Relaxed surfaces of Fe5Ni2 (C2/m)

Miller indices refer to the conventional cell with roughly a = 8.5 Å, b = 4.0 Å, c = 4.7 Å, beta = 95.8°. A slab's termination, or an adsorbate's site, needn't be the most stable one. Unless it was free, the lattice is the bulk crystal's, which may come from another functional.

A (11-2) slab (30 Fe and 12 Ni atoms, net moment 95.6 μB), relaxed in r2SCAN:
42
Lattice="4.7377 0 0 -0.8731 8.4847 0 0 0 24.2445" pbc="T T F"
Fe 4.712 0.006 7.036
Fe 2.544 1.234 7.112
Fe 3.043 3.688 7.09
Fe 0.826 4.839 7.077
Fe 1.33 7.268 7.114
Ni 0.423 2.427 7.209
Ni 3.462 6.086 7.206
Ni 1.291 0.621 9.068
Fe 3.855 1.82 9.1
Fe 1.719 3.05 9.098
Fe 4.285 4.257 9.112
Ni 2.095 5.457 9.142
Fe -0.01 6.694 9.107
Fe 2.588 7.897 9.08
Ni 4.702 0.009 11.14
Fe 2.548 1.227 11.119
Fe 0.419 2.437 11.102
Ni 3.009 3.657 11.098
Fe 0.833 4.866 11.132
Fe 3.418 6.078 11.118
Fe 1.266 7.292 11.119
Fe 1.26 0.626 13.127
Fe 3.844 1.838 13.112
Ni 1.668 3.046 13.146
Fe 4.259 4.267 13.143
Fe 2.129 5.476 13.125
Ni -0.024 6.695 13.104
Fe 2.538 7.896 13.126
Fe 4.687 0.009 15.138
Ni 2.583 1.247 15.103
Fe 0.393 2.447 15.133
Fe 2.959 3.654 15.146
Fe 0.823 4.883 15.144
Ni 3.387 6.083 15.177
Fe 1.217 7.291 15.165
Ni 1.215 0.618 17.039
Ni 4.255 4.277 17.035
Fe 2.134 5.469 17.132
Fe 2.474 7.92 17.13
Fe 3.851 1.865 17.168
Fe 1.635 3.016 17.155
Fe -0.034 6.697 17.208

A (311) slab (30 Fe and 12 Ni atoms, net moment 95.6 μB), relaxed in r2SCAN:
42
Lattice="6.1936 0 0 -2.6156 6.4823 0 0 0 24.2176" pbc="T T F"
Fe 0.961 4.202 7.029
Fe 4.224 0.414 7.092
Fe 0.325 1.46 7.087
Fe 2.623 2.329 7.09
Fe -0.713 6.031 7.065
Ni -1.281 3.269 7.198
Ni 3.216 5.098 7.208
Fe -0.01 0.056 9.075
Ni 2.287 0.927 9.086
Fe 4.545 1.87 9.067
Ni 0.623 2.832 9.085
Fe 2.906 3.695 9.091
Fe -0.983 4.666 9.1
Fe 1.278 5.581 9.088
Ni 4.193 0.52 11.1
Fe 0.301 1.42 11.096
Fe 2.579 2.345 11.106
Fe 4.861 3.276 11.105
Fe 0.945 4.214 11.115
Ni 3.25 5.112 11.082
Fe -0.686 6.054 11.113
Fe 6.158 0.048 13.112
Fe 2.246 0.979 13.111
Fe 4.525 1.904 13.122
Ni 0.633 2.804 13.117
Fe 2.896 3.752 13.104
Ni -1.04 4.694 13.136
Fe 1.265 5.592 13.102
Ni 4.203 0.491 15.133
Ni 2.538 2.397 15.131
Fe 4.836 3.268 15.143
Fe 0.932 4.226 15.13
Fe 3.193 5.14 15.117
Fe -0.696 6.111 15.127
Fe 0.28 1.454 15.151
Ni 6.107 0.055 17.02
Ni -1.006 4.708 17.01
Fe 2.203 0.995 17.127
Fe 4.5 1.864 17.131
Fe 0.602 2.909 17.126
Fe 2.923 3.776 17.152
Fe 1.249 5.604 17.189

A (40-1) slab (30 Fe and 12 Ni atoms, net moment 95.3 μB), relaxed in r2SCAN:
42
Lattice="4.0234 0 0 2.0117 9.93 0 0 0 24.3069" pbc="T T F"
Fe 4.023 8.497 7.035
Fe 2.012 1.347 7.076
Fe 4.023 2.854 7.109
Fe 2.012 4.248 7.133
Fe 4.023 5.738 7.1
Ni 2.012 7.129 7.226
Ni 2.012 9.893 7.221
Fe 4.023 1.422 9.109
Ni 2.012 2.826 9.076
Fe 4.023 4.257 9.094
Fe 4.023 7.098 9.09
Fe 2.012 8.508 9.147
Fe 4.023 9.918 9.118
Ni 2.012 5.644 9.167
Fe 4.023 2.84 11.122
Fe 2.012 4.244 11.142
Fe 4.023 5.67 11.132
Ni 4.023 8.536 11.127
Fe 4.023 0.012 11.151
Ni 2.012 1.408 11.169
Fe 2.012 7.089 11.162
Ni 4.023 4.27 13.138
Fe 2.012 8.519 13.145
Fe 2.012 0.008 13.175
Fe 4.023 1.433 13.165
Fe 2.012 2.838 13.185
Fe 2.012 5.665 13.156
Ni 4.023 7.072 13.179
Ni 4.023 0.034 15.14
Fe 2.012 1.42 15.213
Ni 4.023 2.851 15.231
Fe 2.012 4.256 15.198
Fe 4.023 5.69 15.189
Fe 2.012 7.1 15.16
Fe 4.023 8.51 15.217
Ni 2.012 5.715 17.086
Ni 2.012 8.479 17.081
Fe 4.023 1.43 17.174
Fe 2.012 2.824 17.197
Fe 4.023 4.33 17.231
Fe 4.023 9.87 17.207
Fe 4.023 7.111 17.271

A (010) slab (30 Fe and 12 Ni atoms, net moment 95.7 μB), relaxed in r2SCAN:
42
Lattice="4.7088 0 0 -0.9009 8.5313 0 0 0 24.1986" pbc="T T F"
Fe 0 0 7.055
Fe 2.556 1.221 7.064
Fe 0.383 2.488 7.063
Fe 3.425 6.043 7.063
Fe 1.252 7.31 7.064
Ni 2.96 3.617 7.186
Ni 0.848 4.915 7.186
Ni 1.252 0.62 9.065
Fe 3.842 1.814 9.066
Fe 1.673 3.044 9.093
Fe -0.45 4.266 9.068
Fe 2.135 5.487 9.093
Fe -0.034 6.718 9.066
Ni 2.556 7.911 9.065
Fe 0 0 11.094
Fe 2.567 1.205 11.088
Fe 0.409 2.437 11.096
Ni 3.003 3.635 11.094
Ni 0.805 4.896 11.094
Fe 3.398 6.094 11.096
Fe 1.241 7.327 11.088
Ni 1.255 0.631 13.105
Fe 3.849 1.828 13.103
Fe 1.692 3.061 13.11
Fe -0.45 4.266 13.104
Fe 2.116 5.47 13.11
Fe -0.041 6.703 13.103
Ni 2.552 7.901 13.105
Fe 0 0 15.13
Fe 2.585 1.221 15.105
Fe 0.417 2.452 15.133
Ni 3.006 3.645 15.134
Ni 0.802 4.886 15.134
Fe 3.391 6.079 15.133
Fe 1.223 7.31 15.105
Ni 1.298 0.649 17.013
Ni 2.51 7.882 17.013
Fe 3.875 1.778 17.135
Fe 1.702 3.044 17.134
Fe -0.45 4.266 17.144
Fe 2.105 5.487 17.134
Fe -0.067 6.754 17.135

A (42-1) slab (40 Fe and 16 Ni atoms, net moment 128.4 μB), relaxed in r2SCAN:
56
Lattice="6.3542 0 0 1.3168 8.9164 0 0 0 24.1622" pbc="T T F"
Fe 6.297 0.139 7.127
Fe 5.252 3.741 7.084
Fe 2.48 5.151 7.124
Fe 6.315 6.241 7.098
Fe 3.983 7.706 7.129
Ni 3.8 1.318 7.24
Ni 1.296 2.531 7.232
Ni 1.91 7.08 8.427
Fe 1.896 0.614 8.5
Fe 5.74 1.91 8.543
Fe 3.216 3.208 8.476
Fe 0.678 4.487 8.5
Fe 4.447 5.724 8.475
Ni 5.807 8.236 8.51
Fe 3.811 1.273 9.947
Ni 5.098 3.84 9.929
Fe 6.378 6.369 9.943
Fe 3.833 7.624 9.948
Fe 1.302 2.55 9.97
Ni 2.568 5.086 9.969
Fe 1.317 8.908 9.967
Ni 1.897 0.654 11.353
Ni 5.732 1.88 11.381
Fe 3.194 3.18 11.363
Fe 7.005 4.447 11.368
Fe 4.471 5.721 11.354
Fe 1.939 7.007 11.352
Fe 5.755 8.269 11.356
Fe 3.807 1.254 12.81
Fe 1.275 2.54 12.808
Fe 5.095 3.814 12.794
Fe 2.552 5.081 12.799
Ni 6.368 6.381 12.781
Ni 3.849 7.607 12.809
Fe 7.663 8.909 12.806
Fe 1.913 0.637 14.214
Fe 5.722 1.892 14.219
Ni 3.179 3.175 14.193
Ni 7.002 4.421 14.234
Fe 4.444 5.711 14.192
Fe 1.935 6.988 14.215
Fe 5.746 8.27 14.195
Fe 6.36 6.351 15.619
Ni 6.294 0.025 15.652
Ni 3.836 1.181 15.735
Fe 1.299 2.537 15.687
Fe 5.068 3.774 15.662
Fe 2.53 5.053 15.686
Fe 3.85 7.647 15.662
Ni 4.45 5.73 16.931
Ni 1.946 6.943 16.922
Fe 1.763 0.555 17.033
Fe 3.266 3.11 17.038
Fe 5.804 8.122 17.035
Fe 5.785 2.02 17.064
Fe 6.848 4.52 17.078

A (111) slab (20 Fe and 8 Ni atoms, net moment 64.4 μB), relaxed in r2SCAN:
28
Lattice="4.7377 0 0 -1.2607 6.0639 0 0 0 24.9909" pbc="T T F"
Fe -0.916 4.463 7.216
Fe 3.879 0.617 7.541
Ni 2.562 2.609 8.06
Fe 1.354 4.678 8.232
Ni 1.298 0.587 8.647
Fe 0.067 2.693 8.937
Fe 3.489 4.747 9.494
Fe 3.472 0.769 9.87
Fe 2.138 2.827 10.335
Ni 0.919 4.913 10.679
Fe 0.87 0.88 11.077
Ni -0.426 2.922 11.472
Fe 3.064 5.014 11.903
Fe 3.034 1.009 12.279
Fe 1.741 3.064 12.712
Fe 0.451 5.123 13.088
Ni 0.463 1.15 13.518
Fe 3.906 3.193 13.914
Ni 2.596 5.224 14.312
Fe 2.638 1.245 14.656
Fe 1.304 3.304 15.12
Fe 0.026 5.39 15.497
Fe -0.029 1.38 16.054
Ni 3.477 3.486 16.344
Fe 2.16 5.459 16.759
Ni 2.213 1.464 16.931
Fe 0.897 3.456 17.45
Fe -0.307 5.674 17.775

A (331) slab (45 Fe and 18 Ni atoms, net moment 144.9 μB), relaxed in r2SCAN:
63
Lattice="4.7377 0 0 -0.3653 14.6836 0 0 0 23.4411" pbc="T T F"
Fe 1.201 5.797 7.084
Fe 2.489 7.914 7.098
Fe 3.825 9.987 7.16
Fe 0.364 12.152 7.169
Fe 1.868 14.2 7.2
Ni 3.416 1.67 7.271
Ni -0.047 3.732 7.27
Fe 2.186 3.529 8.144
Fe 3.477 5.633 8.126
Fe 0.883 1.394 8.181
Fe 0.018 7.731 8.153
Fe 1.356 9.831 8.183
Ni 2.634 11.893 8.168
Ni 4.025 14.014 8.247
Fe 3.022 1.04 9.41
Fe 0.883 5.253 9.379
Ni 2.171 7.322 9.385
Ni 3.527 9.455 9.434
Fe 0.061 11.535 9.394
Fe 1.392 13.639 9.423
Fe 4.308 3.136 9.45
Ni 1.735 2.795 10.549
Ni 3.056 4.952 10.53
Fe 4.348 7.007 10.547
Fe 2.225 11.205 10.532
Fe 0.456 0.722 10.56
Fe 0.943 9.104 10.562
Fe 3.521 13.294 10.56
Ni 2.618 0.401 11.722
Fe 3.903 2.469 11.729
Fe 0.472 4.581 11.709
Fe 1.769 6.661 11.721
Fe 3.066 8.741 11.732
Fe 4.372 10.853 11.712
Ni 0.919 12.922 11.719
Fe 0.017 0.028 12.881
Fe 1.312 2.118 12.909
Fe 2.594 4.218 12.879
Fe 3.927 6.315 12.894
Ni 0.481 8.37 12.911
Ni 1.802 10.527 12.892
Fe 3.081 12.6 12.881
Fe 3.476 1.787 14.047
Ni 0.01 3.868 14.007
Fe 3.967 10.186 13.991
Fe 0.515 12.282 14.031
Fe 1.78 14.367 14.018
Ni 1.366 6 14.056
Fe 2.654 8.069 14.062
Ni 3.885 13.991 15.194
Ni 0.903 1.429 15.273
Fe 2.182 3.491 15.258
Fe 3.519 5.592 15.288
Fe 0.06 7.689 15.315
Fe 1.351 9.793 15.297
Fe 2.654 11.928 15.26
Ni 3.585 9.59 16.171
Ni 0.121 11.652 16.17
Fe 1.304 13.805 16.242
Fe 3.173 1.171 16.272
Fe 4.449 3.336 16.281
Fe 1.048 5.408 16.343
Fe 2.336 7.526 16.357

A (510) slab (35 Fe and 14 Ni atoms, net moment 111.9 μB), relaxed in r2SCAN:
49
Lattice="4.7088 0 0 -0.4505 10.9257 0 0 0 24.912" pbc="T T F"
Fe 3.415 2.545 7.211
Fe 2.137 0.409 7.339
Ni 0.439 9.245 7.71
Fe 3.887 7.091 7.762
Ni 2.606 4.988 8.104
Fe 1.215 2.928 8.198
Fe 4.645 0.798 8.387
Fe 2.951 9.571 8.576
Fe 1.669 7.446 8.726
Ni 0.377 5.415 9.1
Fe 3.796 3.368 9.353
Ni 2.557 1.254 9.542
Fe 0.809 10.111 9.777
Fe 4.24 7.981 9.965
Fe 2.955 5.909 10.215
Fe 1.651 3.791 10.439
Ni 0.344 1.718 10.677
Fe 3.356 10.545 10.871
Ni 2.103 8.44 11.048
Fe 0.796 6.376 11.324
Fe 4.22 4.297 11.6
Fe 2.945 2.203 11.8
Fe 1.669 0.106 12.001
Ni -0.082 8.934 12.228
Fe 3.357 6.848 12.456
Ni 2.088 4.762 12.684
Fe 0.788 2.665 12.911
Fe 4.22 0.568 13.112
Fe 2.495 9.4 13.312
Fe 1.21 7.321 13.588
Ni -0.097 5.257 13.864
Fe 3.359 3.152 14.041
Ni 2.112 1.052 14.235
Fe 0.355 9.905 14.473
Fe 3.759 7.787 14.697
Fe 2.474 5.716 14.947
Fe 1.197 3.586 15.135
Ni 4.608 1.517 15.37
Fe 2.919 10.329 15.559
Ni 1.629 8.281 15.812
Fe 0.337 6.25 16.186
Fe 3.764 4.126 16.336
Fe 2.521 1.973 16.525
Fe 0.791 10.769 16.714
Ni 4.109 8.709 16.809
Ni 1.567 4.451 17.202
Fe 2.828 6.606 17.15
Fe 0.32 2.362 17.573
Fe 3.75 0.226 17.701

A (021) slab (30 Fe and 12 Ni atoms, net moment 96.3 μB), relaxed in r2SCAN:
42
Lattice="6.3542 0 0 -1.2308 6.8808 0 0 0 24.9637" pbc="T T F"
Fe 1.294 6.22 7.238
Ni 4.474 0.85 7.565
Fe 0.064 2.382 7.649
Fe 2.037 3.944 7.947
Fe 3.916 5.517 8.096
Ni 0.604 0.217 8.499
Fe 2.502 1.652 8.598
Fe 4.42 3.189 8.898
Ni -0.083 4.728 8.851
Fe 1.918 6.25 9.467
Fe 5.063 0.964 9.757
Fe 0.628 2.563 9.941
Ni 2.609 4.043 10.284
Fe 4.496 5.583 10.477
Fe 1.252 0.259 10.792
Ni 3.172 1.737 11.067
Fe 5.079 3.315 11.296
Fe 0.635 4.864 11.461
Fe 2.57 6.395 11.83
Ni 5.697 1.106 12.104
Fe 1.264 2.64 12.32
Fe 3.193 4.12 12.644
Ni 5.115 5.654 12.859
Fe 1.888 0.365 13.134
Fe 3.823 1.896 13.502
Fe 5.733 3.445 13.668
Ni 1.286 5.023 13.897
Fe 3.206 6.501 14.172
Fe -0.038 1.177 14.486
Ni 1.849 2.717 14.679
Fe 3.829 4.197 15.023
Fe -0.605 5.796 15.206
Fe 2.54 0.51 15.497
Ni 4.541 2.032 16.113
Fe 0.037 3.571 16.066
Fe 1.956 5.108 16.365
Ni 3.853 6.543 16.465
Fe 0.541 1.243 16.867
Fe 2.421 2.816 17.017
Fe 4.394 4.378 17.314
Ni -0.016 5.91 17.398
Fe 3.163 0.54 17.725

A (001) slab (15 Fe and 6 Ni atoms, net moment 47.6 μB), relaxed in r2SCAN:
21
Lattice="4.0234 0 0 2.0117 4.2894 0 0 0 27.513" pbc="T T F"
Fe 2.012 3.413 7.145
Ni 2.012 0.968 7.831
Fe 4.023 2.828 8.386
Fe 4.023 0.479 9.055
Fe 2.012 2.381 9.74
Ni 4.023 4.273 10.408
Fe 4.023 1.913 11.077
Fe 2.012 3.852 11.746
Ni 2.012 1.487 12.441
Fe 4.023 3.371 13.09
Fe 4.023 0.989 13.757
Fe 2.012 2.897 14.423
Ni 2.012 0.491 15.073
Fe 4.023 2.416 15.767
Fe 4.023 0.065 16.436
Ni 2.012 1.994 17.105
Fe 4.023 3.887 17.773
Fe 4.023 1.499 18.458
Fe 2.012 3.439 19.127
Ni 2.012 1.01 19.682
Fe 4.023 2.854 20.368

A (11-1) slab (40 Fe and 16 Ni atoms, net moment 128.7 μB), relaxed in r2SCAN:
56
Lattice="4.7377 0 0 -0.4254 11.6124 0 0 0 25.8915" pbc="T T F"
Fe 0.054 0.01 7.181
Fe 2.638 1.104 7.573
Fe 0.051 6.955 7.619
Ni 0.469 2.21 8.033
Ni 2.596 8.054 8.035
Fe 3.074 3.419 8.297
Fe 0.451 9.246 8.315
Fe 2.976 10.334 8.647
Fe 0.856 4.54 8.668
Ni 3.441 5.676 9.12
Ni 0.887 11.504 9.199
Fe 3.86 0.99 9.612
Fe 1.297 6.799 9.585
Fe 1.727 2.169 10.02
Fe 3.867 7.946 10.002
Fe 4.282 3.296 10.411
Fe 1.703 9.108 10.434
Ni 2.084 4.433 10.838
Ni 4.255 10.216 10.862
Fe -0.054 5.564 11.26
Fe 2.129 11.359 11.298
Fe 0.426 0.892 11.687
Fe 2.58 6.704 11.691
Ni 3.015 2.047 12.087
Ni 0.429 7.847 12.076
Fe 0.833 3.173 12.517
Fe 3 8.976 12.531
Fe 3.415 4.315 12.934
Fe 0.837 10.106 12.957
Fe 1.253 5.444 13.36
Fe 3.419 11.247 13.375
Ni 1.662 0.761 13.804
Ni 3.824 6.574 13.815
Fe 4.252 1.916 14.205
Fe 1.672 7.717 14.2
Fe 2.123 3.061 14.594
Fe 4.306 8.857 14.631
Ni -0.003 4.204 15.03
Ni 2.168 9.988 15.054
Fe 2.549 5.313 15.457
Fe -0.03 11.124 15.48
Fe 2.951 0.639 15.872
Fe 0.385 6.475 15.889
Fe 0.818 1.818 16.279
Fe 2.955 7.621 16.307
Ni 3.365 2.917 16.693
Ni 0.811 8.744 16.771
Fe 1.276 4.087 17.244
Fe 3.397 9.881 17.224
Fe 3.801 5.175 17.577
Fe 1.178 11.002 17.595
Ni 4.208 0.598 17.858
Ni 1.656 6.367 17.857
Fe 2.039 1.704 18.319
Fe 4.201 7.466 18.272
Fe 4.623 2.799 18.71

A (313) slab (45 Fe and 18 Ni atoms, net moment 145.2 μB), relaxed in r2SCAN:
63
Lattice="7.4042 0 0 -2.1479 8.7535 0 0 0 25.2115" pbc="T T F"
Ni 2.671 2.667 7.356
Fe 0.162 6.663 7.372
Fe -0.015 2.072 7.534
Fe 4.903 5.979 7.676
Fe 4.66 1.301 7.782
Fe 2.23 5.242 7.974
Ni 1.917 0.489 8.167
Ni -0.522 4.584 8.334
Fe 4.418 8.602 8.465
Fe 4.24 3.895 8.615
Fe 1.749 7.876 8.757
Fe 1.327 3.208 9.103
Fe -1.08 7.209 9.243
Ni 6.033 2.447 9.443
Ni 3.616 6.541 9.571
Fe 3.307 1.771 9.724
Fe 0.877 5.839 9.903
Fe 0.568 1.073 10.083
Fe 5.512 5.109 10.291
Fe 5.212 0.394 10.455
Ni 2.788 4.42 10.652
Ni 0.357 8.485 10.817
Fe 0.014 3.759 11.045
Fe 4.982 7.8 11.204
Fe 4.666 3.056 11.365
Fe 2.229 7.091 11.54
Fe 1.938 2.376 11.7
Ni -0.513 6.376 11.895
Ni 6.603 1.701 12.038
Fe 4.158 5.723 12.238
Fe 3.853 1.006 12.43
Fe 1.404 5.032 12.606
Fe 1.102 0.303 12.781
Fe 6.054 4.34 12.973
Ni 3.609 8.363 13.174
Ni 3.321 3.687 13.317
Fe 0.87 7.687 13.512
Fe 0.579 2.972 13.671
Fe 5.546 7.007 13.846
Fe 5.23 2.263 14.007
Fe 2.794 6.304 14.166
Ni 2.45 1.578 14.394
Ni 0.02 5.643 14.56
Fe 7.148 0.915 14.756
Fe 4.7 4.954 14.921
Fe 4.388 0.237 15.129
Fe 1.93 4.224 15.308
Fe -0.499 8.292 15.487
Ni -0.808 3.522 15.64
Ni 4.178 7.616 15.768
Fe 3.888 2.854 15.968
Fe 1.481 6.855 16.108
Fe 1.059 2.187 16.454
Fe -1.432 6.168 16.597
Fe 5.794 1.461 16.747
Ni 3.329 5.479 16.878
Ni 3.038 0.82 17.045
Fe 0.578 4.821 17.238
Fe 0.296 0.008 17.43
Fe 5.309 4.084 17.536
Fe 2.823 7.991 17.678
Fe 2.645 3.4 17.84
Ni 0.137 7.396 17.856

A (110) slab (15 Fe and 6 Ni atoms, net moment 48.5 μB), relaxed in r2SCAN with the first 7 atoms held:
21
Lattice="4.7088 0 0 -0.4505 4.7162 0 0 0 24.542" pbc="T T F"
Fe 4.258 3 10.709
Fe 2.116 4.092 11.224
Fe 0.416 0.489 11.749
Ni 3.005 1.576 12.262
Ni 0.803 2.708 12.795
Fe 3.392 3.795 13.308
Fe 1.692 0.192 13.833
Fe -0.333 4.669 7.208
Fe 2.632 1.024 7.624
Fe 0.465 2.211 8.123
Ni 2.982 3.266 8.562
Ni 0.849 4.438 9.191
Fe 3.847 0.792 9.666
Fe 1.693 1.921 10.201
Fe 4.266 1.276 14.374
Fe 2.11 2.364 14.862
Fe -0.074 3.521 15.4
Ni 2.51 4.564 15.911
Ni 0.798 1.053 16.442
Fe 3.299 2.056 16.891
Fe 1.133 3.301 17.351

A (31-3) slab (40 Fe and 16 Ni atoms, net moment 128.5 μB), relaxed in r2SCAN with the first 21 atoms held:
56
Lattice="7.4042 0 0 2.7208 8.0839 0 0 0 24.7569" pbc="T T F"
Ni 3.79 7.736 10.379
Fe 2.434 5.7 10.542
Ni 8.483 3.664 10.705
Fe 7.099 1.629 10.936
Fe 8.459 7.669 11.121
Fe 7.093 5.63 11.314
Fe 5.733 3.587 11.499
Ni 4.349 1.552 11.73
Fe 5.714 7.6 11.892
Ni 4.358 5.564 12.055
Fe 2.974 3.529 12.286
Fe 1.614 1.485 12.471
Fe 2.968 7.53 12.664
Fe 9.012 5.487 12.849
Ni 7.628 3.452 13.08
Fe 6.273 1.416 13.243
Ni 7.638 7.464 13.405
Fe 6.253 5.429 13.636
Fe 4.893 3.385 13.821
Fe 3.527 1.346 14.014
Fe 4.888 7.387 14.199
Fe 5.954 1.965 7.232
Fe 7.351 7.968 7.374
Fe 5.928 5.846 7.538
Fe 3.213 1.876 7.809
Ni 4.573 3.866 7.838
Ni 4.695 7.901 8.117
Fe 3.292 5.916 8.202
Fe 1.886 3.894 8.42
Fe 0.607 1.8 8.596
Fe 9.344 7.903 8.771
Ni 7.949 5.865 8.977
Fe 6.621 3.813 9.094
Ni 5.187 1.785 9.395
Fe 6.556 7.81 9.585
Fe 5.179 5.754 9.771
Fe 3.778 3.725 10.003
Fe 2.457 1.683 10.144
Ni 3.522 5.357 14.433
Fe 2.145 3.332 14.594
Ni 0.835 1.287 14.707
Fe 9.528 7.356 14.992
Fe 8.19 5.31 15.152
Fe 6.804 3.24 15.351
Fe 5.378 1.208 15.66
Ni 6.749 7.232 15.792
Fe 5.407 5.202 16.021
Ni 4.038 3.201 16.095
Fe 2.745 1.14 16.313
Fe 4.032 7.223 16.519
Fe 2.706 5.182 16.7
Ni 7.4 1.113 16.928
Fe 1.316 3.114 16.891
Fe 8.75 7.204 17.225
Ni 7.43 5.086 17.286
Fe 6.042 3.041 17.542

A (13-1) slab (40 Fe and 16 Ni atoms, net moment 128.6 μB), relaxed in r2SCAN with the first 22 atoms held:
56
Lattice="6.9901 0 0 -2.3957 9.0302 0 0 0 24.1997" pbc="T T F"
Fe 3.476 0.685 10.182
Fe 2.315 2.837 10.36
Ni 1.155 5.013 10.536
Fe -0.057 7.172 10.728
Fe 1.158 0.307 10.911
Fe -0.023 2.472 11.094
Ni 5.756 4.632 11.286
Fe 4.595 6.807 11.462
Fe 3.434 8.96 11.64
Ni 4.669 2.105 11.816
Fe 3.458 4.265 12.008
Fe 2.277 6.43 12.191
Fe 1.096 8.595 12.374
Ni 2.28 1.724 12.567
Fe 1.12 3.9 12.743
Fe -0.041 6.052 12.92
Ni -1.202 8.227 13.096
Fe -0.018 1.357 13.289
Fe 5.791 3.522 13.472
Fe 4.611 5.687 13.654
Ni 3.399 7.847 13.847
Fe 4.634 0.992 14.023
Fe -2.381 8.993 7.213
Fe 5.782 2.078 7.318
Ni 4.656 4.236 7.635
Fe 3.542 6.412 7.656
Fe 2.315 8.602 7.817
Ni 3.539 1.706 8.08
Fe 2.353 3.884 8.146
Fe 1.159 6.114 8.307
Fe -0.073 8.305 8.544
Ni 1.132 1.493 8.668
Fe -0.017 3.644 8.873
Fe -1.18 5.816 9.001
Ni 4.64 7.893 9.288
Fe 5.834 1.032 9.451
Fe 4.649 3.192 9.641
Fe 3.453 5.374 9.808
Ni 2.239 7.534 9.998
Fe 3.477 3.176 14.171
Ni 2.309 5.34 14.38
Fe 1.096 7.502 14.575
Fe 2.297 0.656 14.729
Fe 1.09 2.82 14.909
Ni -0.065 4.942 15.145
Fe -1.242 7.043 15.384
Fe -0.022 0.181 15.491
Ni 5.808 2.322 15.664
Fe 4.673 4.552 15.849
Fe 3.393 6.751 16.066
Fe 2.194 8.992 16.235
Ni 3.364 2.148 16.283
Fe 2.235 4.292 16.501
Fe 1.011 6.497 16.705
Ni -0.125 8.683 16.744
Fe 1.035 1.797 16.988

A (201) slab (40 Fe and 16 Ni atoms, net moment 128.5 μB), relaxed in r2SCAN:
56
Lattice="6.9901 0 0 -2.3159 7.7064 0 0 0 26.1419" pbc="T T F"
Fe 4.596 7.666 7.224
Fe 2.209 0.675 7.605
Fe 0.728 4.423 7.616
Fe 4.647 1.337 7.974
Fe 3.372 5.286 7.962
Ni -0.04 2.083 8.398
Ni -1.236 5.933 8.399
Ni 2.343 2.855 8.715
Ni 1.169 6.61 8.742
Fe 4.685 3.52 9.135
Fe 3.466 7.338 9.246
Fe 1.161 0.345 9.638
Fe -0.013 4.199 9.725
Fe 3.485 1.056 10.021
Fe 2.327 4.896 10.037
Fe 5.799 1.775 10.484
Fe 4.653 5.57 10.498
Fe 1.183 2.446 10.939
Fe 0.006 6.312 10.948
Ni 3.463 3.142 11.331
Ni 2.28 6.99 11.365
Ni 5.825 3.851 11.828
Ni 4.666 7.705 11.78
Fe 2.303 0.694 12.212
Fe 1.148 4.543 12.211
Fe 4.633 1.393 12.623
Fe 3.465 5.243 12.637
Fe -0.033 2.076 13.068
Fe -1.203 5.955 13.074
Fe 2.289 2.788 13.505
Fe 1.121 6.638 13.519
Fe 4.606 3.487 13.931
Fe 3.451 7.337 13.93
Ni -0.071 4.18 14.314
Ni 1.088 0.326 14.361
Ni 3.474 1.041 14.776
Ni 2.291 4.889 14.811
Fe 5.748 1.719 15.194
Fe 4.571 5.585 15.203
Fe 1.101 2.461 15.643
Fe -0.045 6.256 15.658
Fe 3.427 3.135 16.105
Fe 2.269 6.975 16.121
Fe 5.767 3.832 16.417
Fe 4.593 7.686 16.504
Fe 2.288 0.693 16.896
Fe 1.069 4.511 17.007
Ni 4.585 1.421 17.4
Ni 3.411 5.176 17.427
Ni 0 2.098 17.743
Ni -1.196 5.948 17.743
Fe 2.382 2.745 18.18
Fe 1.107 6.694 18.168
Fe 5.026 3.608 18.526
Fe 3.545 7.356 18.537
Fe 1.158 0.365 18.917
